Relaxed surfaces of SnPt2O6 (C2/m)

Miller indices refer to the conventional cell with roughly a = 47.0 Å, b = 3.1 Å, c = 4.8 Å, beta = 97.4°. A slab's termination, or an adsorbate's site, needn't be the most stable one. Unless it was free, the lattice is the bulk crystal's, which may come from another functional.

A (001) slab (54 O, 18 Pt and 9 Sn atoms), relaxed in r2SCAN with the first 29 atoms held:
81
Lattice="3.1472 0 0 1.5736 23.7299 0 0 0 28.0656" pbc="T T F"
O 3.147 22.796 11.483
O 1.574 14.922 11.944
O 3.147 17.608 11.911
O 1.574 20.282 11.861
O 3.147 1.488 11.963
O 1.574 4.202 12.027
O 3.147 6.847 12.022
O 1.574 9.541 11.993
O 3.147 12.232 11.969
Pt 1.574 18.508 12.842
Sn 3.147 21.24 12.817
Pt 1.574 7.748 12.947
Pt 3.147 10.439 12.92
Pt 1.574 13.13 12.896
Pt 3.147 15.821 12.87
Sn 1.574 2.329 12.999
Pt 3.147 5.062 12.975
O 1.574 11.337 13.847
O 3.147 14.028 13.823
O 1.574 16.722 13.795
O 3.147 19.367 13.789
O 1.574 5.961 13.905
O 3.147 8.647 13.872
O 1.574 22.082 13.853
O 3.147 3.288 13.955
O 1.574 0.773 14.333
Sn 1.574 23.569 15.269
O 3.147 22.636 16.204
O 1.574 20.122 16.582
O 3.147 1.318 7.057
O 1.574 4.224 7.202
O 1.574 20.194 7.355
O 3.147 6.861 7.455
O 3.147 17.497 7.487
O 1.574 9.507 7.618
O 1.574 14.819 7.606
O 3.147 12.157 7.663
Sn 1.574 2.197 7.908
Pt 3.147 4.967 8.232
Pt 1.574 18.402 8.393
Sn 3.147 21.096 8.389
Pt 1.574 7.651 8.453
Pt 3.147 15.721 8.506
Pt 3.147 10.34 8.58
Pt 1.574 13.032 8.588
O 3.147 3.15 9.029
O 1.574 22.135 9.123
O 1.574 5.796 9.246
O 3.147 19.275 9.345
O 3.147 8.511 9.443
O 1.574 16.666 9.397
O 1.574 0.774 9.523
O 1.574 11.241 9.526
O 3.147 13.964 9.498
Sn 3.147 0.049 10.529
O 1.574 9.344 16.328
O 3.147 12.07 16.309
O 1.574 14.786 16.379
O 3.147 6.617 16.45
O 3.147 17.477 16.498
O 1.574 3.954 16.634
O 3.147 1.277 16.729
Pt 3.147 10.257 17.241
Pt 1.574 7.564 17.327
Pt 1.574 12.949 17.256
Pt 3.147 15.638 17.35
Pt 3.147 4.881 17.508
Pt 1.574 18.321 17.477
Sn 3.147 21.067 17.541
Sn 1.574 2.151 17.749
O 3.147 8.491 18.22
O 1.574 11.148 18.17
O 3.147 13.809 18.215
O 1.574 16.486 18.325
O 1.574 5.838 18.376
O 3.147 19.151 18.456
O 3.147 3.192 18.622
O 1.574 21.882 18.619
O 1.574 0.707 19.191
Sn 1.574 23.314 20.082
O 3.147 22.776 21.152

A (20-1) slab (54 O, 18 Pt and 9 Sn atoms), relaxed in r2SCAN:
81
Lattice="3.1472 0 0 1.5736 24.0377 0 0 0 28.9926" pbc="T T F"
O 1.574 20.028 7.403
O 3.147 17.464 8.085
Sn 3.147 21.172 8.212
O 1.574 22.406 8.41
O 1.574 0.833 8.589
O 1.574 14.884 8.725
Pt 1.574 18.534 8.788
O 3.147 12.3 9.303
Pt 3.147 15.946 9.438
O 3.147 19.588 9.532
Sn 3.147 0.225 9.597
O 1.574 9.706 9.805
Pt 1.574 13.343 10.043
O 1.574 17.035 10.131
O 3.147 7.095 10.236
O 1.574 4.495 10.605
Pt 3.147 10.727 10.577
O 3.147 23.237 10.667
O 3.147 14.419 10.759
O 3.147 1.778 10.968
Pt 1.574 8.098 11.034
O 1.574 11.78 11.327
Pt 3.147 5.464 11.434
O 1.574 20.947 11.676
Sn 1.574 2.774 11.824
O 3.147 9.128 11.817
O 1.574 6.478 12.239
O 3.147 18.334 12.332
Sn 3.147 22.141 12.377
O 3.147 3.865 12.644
O 1.574 15.704 12.94
Pt 1.574 19.435 13.023
O 1.574 23.143 13.264
O 1.574 1.535 13.439
O 3.147 13.048 13.502
Pt 3.147 16.788 13.646
O 3.147 20.491 13.734
O 1.574 10.376 14.059
Pt 1.574 14.123 14.22
O 1.574 17.877 14.341
Sn 3.147 0.77 14.496
O 3.147 7.7 14.651
Pt 3.147 11.454 14.773
O 3.147 15.201 14.934
O 1.574 5.086 15.259
Pt 1.574 8.789 15.347
O 1.574 12.53 15.49
O 1.574 0.005 15.553
O 3.147 2.434 15.728
Pt 3.147 6.142 15.97
O 3.147 9.873 16.053
O 1.574 21.712 16.348
Sn 1.574 3.437 16.615
O 1.574 7.243 16.66
O 3.147 19.099 16.753
O 1.574 16.449 17.176
Sn 3.147 22.804 17.169
O 3.147 4.63 17.316
Pt 1.574 20.113 17.558
O 3.147 13.797 17.666
Pt 3.147 17.48 17.958
O 1.574 23.8 18.024
O 1.574 11.158 18.233
O 1.574 2.341 18.326
Pt 1.574 14.851 18.415
O 3.147 21.083 18.387
O 1.574 18.482 18.757
O 3.147 8.543 18.862
Pt 3.147 12.234 18.949
O 3.147 15.871 19.188
Sn 3.147 1.315 19.396
O 1.574 5.989 19.46
Pt 1.574 9.632 19.555
O 1.574 13.277 19.689
Pt 3.147 7.043 20.204
O 3.147 10.694 20.267
O 1.574 0.707 20.403
O 3.147 3.172 20.582
Sn 1.574 4.406 20.781
O 1.574 8.114 20.908
O 3.147 5.55 21.589
